Relaxed crystal structures

Cs3NiO4 (I-42m), relaxed in r2SCAN:
{"group": "I-42m", "cell": {"a": 7.117, "c": 7.595}, "sites": [["Ni", "2a", 0, 0, 0], ["Cs", "2b", 0, 0, 0.5], ["Cs", "4d", 0, 0.5, 0.25], ["O", "8i", 0.1445, 0.1445, 0.1325]]}

Cs3NiO4 (I-42m), relaxed in r2SCAN:
{"group": "I-42m", "cell": {"a": 6.847, "c": 7.763}, "sites": [["Ni", "2a", 0, 0, 0], ["Cs", "2b", 0, 0, 0.5], ["Cs", "4d", 0, 0.5, 0.25], ["O", "8i", 0.1662, 0.1662, 0.0868]]}

Rb2LiNiO4 (I-4), relaxed in r2SCAN:
{"group": "I-4", "cell": {"a": 5.891, "c": 7.441}, "sites": [["Ni", "2a", 0, 0, 0], ["Li", "2c", 0, 0.5, 0.25], ["Rb", "2b", 0, 0, 0.5], ["Rb", "2d", 0, 0.5, 0.75], ["O", "8g", 0.1036, 0.226, 0.1312]]}

Rb2NaNiO3 (Amm2), relaxed in r2SCAN:
{"group": "Amm2", "cell": {"a": 3.532, "b": 11.871, "c": 6.031}, "sites": [["Ni", "2a", 0, 0, 0], ["O", "2a", 0, 0, 0.2875], ["O", "4d", 0, 0.1234, 0.8306], ["Na", "2b", 0.5, 0, 0.6258], ["Rb", "4e", 0.5, 0.1957, 0.2134]]}

Cs3NiO3 (Amm2), relaxed in r2SCAN:
{"group": "Amm2", "cell": {"a": 3.98, "b": 12.273, "c": 7.125}, "sites": [["Ni", "2a", 0, 0, 0], ["O", "2a", 0, 0, 0.2428], ["O", "4d", 0, 0.1223, 0.8632], ["Cs", "2b", 0.5, 0, 0.611], ["Cs", "4e", 0.5, 0.1952, 0.1771]]}

Cs2RbNiO3 (Amm2), relaxed in r2SCAN:
{"group": "Amm2", "cell": {"a": 3.907, "b": 12.25, "c": 6.875}, "sites": [["Ni", "2a", 0, 0, 0], ["O", "2a", 0, 0, 0.2522], ["O", "4d", 0, 0.1217, 0.856], ["Rb", "2b", 0.5, 0, 0.6155], ["Cs", "4e", 0.5, 0.1967, 0.1841]]}

Cs3NiO3 (Amm2), relaxed in PBE0:
{"group": "Amm2", "cell": {"a": 4.009, "b": 12.348, "c": 7.173}, "sites": [["Ni", "2a", 0, 0, 0], ["O", "2a", 0, 0, 0.24], ["O", "4d", 0, 0.1216, 0.8661], ["Cs", "2b", 0.5, 0, 0.6158], ["Cs", "4e", 0.5, 0.1945, 0.1777]]}

Rb3NiO3 (C2/m), relaxed in r2SCAN:
{"group": "C2/m", "cell": {"a": 7.481, "b": 11.317, "c": 6.669, "beta": 103.05}, "sites": [["Rb", "4g", 0, 0.2575, 0], ["Rb", "4h", 0, 0.1843, 0.5], ["Rb", "4i", 0.6256, 0, 0.3394], ["Ni", "4i", 0.1697, 0, 0.1456], ["O", "8j", 0.2871, 0.1317, 0.2668], ["O", "4i", 0.9104, 0, 0.1499]]}

Rb3NiO3 (Imm2), relaxed in r2SCAN:
{"group": "Imm2", "cell": {"a": 4.072, "b": 12.131, "c": 6.593}, "sites": [["Rb", "2a", 0, 0, 0], ["Rb", "4d", 0, 0.1902, 0.4702], ["Ni", "2b", 0, 0.5, 0.098], ["O", "2b", 0, 0.5, 0.8367], ["O", "4d", 0, 0.3773, 0.2466]]}
